Relaxed surfaces of CsDyS2 (R-3m)

Miller indices refer to the conventional cell with roughly a = 4.1 Å, c = 24.2 Å. A slab's termination, or an adsorbate's site, needn't be the most stable one. Unless it was free, the lattice is the bulk crystal's, which may come from another functional.

A (10-14) slab (5 Cs, 5 Dy and 10 S atoms), relaxed in r2SCAN+rVV10:
20
Lattice="4.0517 0 0 0 9.2833 0 0 0 29.0452" pbc="T T F"
Cs 2.026 3.88 8.097
S 0 6.774 8.24
S 0 1.107 8.713
Dy 2.026 8.489 8.712
S 2.026 8.555 11.324
Dy 0 1.171 11.473
Cs 0 5.724 11.492
S 2.026 2.99 11.734
S 0 1.031 14.228
Dy 2.026 2.873 14.523
Cs 2.026 7.515 14.523
S 0 4.716 14.817
S 2.026 2.756 17.312
Cs 0 0.023 17.553
Dy 0 4.576 17.572
S 2.026 6.475 17.721
S 0 4.64 20.332
Dy 2.026 6.541 20.334
S 0 8.256 20.805
Cs 2.026 1.866 20.949

A (0001) slab (4 Cs, 4 Dy and 8 S atoms), relaxed in r2SCAN+rVV10:
16
Lattice="4.0517 0 0 0 7.0177 0 0 0 32.4165" pbc="T T F"
Cs 0 0.019 8.52
S 0 2.33 10.739
S 2.026 5.857 10.722
Dy 2.026 1.189 12.213
Dy 0 4.654 12.18
S 2.026 3.524 13.662
S 0 6.999 13.665
Cs 0 2.336 16.214
Cs 2.026 5.851 16.202
S 2.026 1.189 18.751
S 0 4.663 18.754
Dy 2.026 3.533 20.236
Dy 0 6.998 20.203
S 0 2.33 21.694
S 2.026 5.858 21.677
Cs 2.026 1.151 23.896

A (10-17) slab (12 Cs, 12 Dy and 24 S atoms), relaxed in r2SCAN+rVV10:
48
Lattice="8.1034 0 0 -2.0258 11.4597 0 0 0 31.1107" pbc="T T F"
Cs 6.078 10.972 8.062
S -0.015 8.721 9.224
S 4.067 8.721 9.224
S 0.009 5.125 9.684
S 4.043 5.142 9.697
Dy 2.024 6.941 9.689
Dy 6.08 6.909 9.739
Cs 2.064 2.467 10.491
Cs 6.037 2.462 10.48
S 2.026 11.379 11.637
S 6.078 11.383 11.568
Dy 0.012 9.554 11.844
Dy 4.039 9.553 11.842
S 2.025 7.673 12.196
S 6.079 7.678 12.232
Cs 0.005 4.985 13.137
Cs 4.047 4.995 13.149
S 2.027 2.405 14.096
S 6.076 2.405 14.078
Dy 4.053 0.547 14.316
Dy -0.001 0.556 14.307
S -0.009 10.154 14.532
S 4.061 10.153 14.53
Cs 2.023 7.52 15.545
Cs 6.08 7.521 15.566
S 0.009 4.887 16.579
S 4.043 4.889 16.58
Dy 2.027 3.025 16.803
Dy 6.077 3.035 16.795
S -0.001 1.177 17.015
S 4.053 1.177 17.033
Cs 4.056 10.047 17.962
Cs -0.005 10.056 17.973
S 2.025 7.363 18.878
S 6.079 7.368 18.914
Dy -0.012 5.487 19.267
Dy 4.064 5.488 19.269
S 2.026 3.659 19.543
S 6.078 3.662 19.474
Cs -0.039 1.114 20.62
Cs 4.092 1.119 20.63
Dy 2.023 8.133 21.372
Dy 6.079 8.1 21.422
S -0.009 9.916 21.427
S 4.06 9.899 21.414
S 0.015 6.32 21.887
S 4.036 6.321 21.887
Cs 2.025 4.069 23.048

A (10-11) slab (8 Cs, 8 Dy and 16 S atoms), relaxed in r2SCAN+rVV10:
32
Lattice="8.1034 0 0 -2.0258 8.1031 0 0 0 30.2684" pbc="T T F"
Cs -0.01 0.44 7.734
S 1.995 2.785 8.964
S 6.107 2.803 8.957
Dy 0.006 4.13 10.119
Dy 4.044 4.081 10.086
S 6.062 5.897 10.8
S 2.043 5.842 10.864
Cs 2.071 0.425 11.479
Cs 6.034 0.432 11.48
S -0.009 3.142 12.542
S 4.061 3.144 12.532
Dy 2.028 4.827 13.415
Dy 6.075 4.847 13.405
S 0.001 6.434 14.327
S 4.051 6.424 14.347
Cs -0.003 1.011 15.129
Cs 4.055 1.015 15.139
S 2.025 3.695 15.942
S 6.079 3.705 15.921
Dy -0.002 5.302 16.853
Dy 4.054 5.282 16.864
S 2.035 6.987 17.727
S 6.068 6.985 17.736
Cs 1.981 1.601 18.789
Cs 6.121 1.594 18.789
S -0.017 4.287 19.404
S 4.067 4.232 19.469
Dy 2.019 5.999 20.149
Dy 6.085 6.048 20.183
S 0.031 7.344 21.304
S 4.022 7.326 21.312
Cs 4.062 1.586 22.534
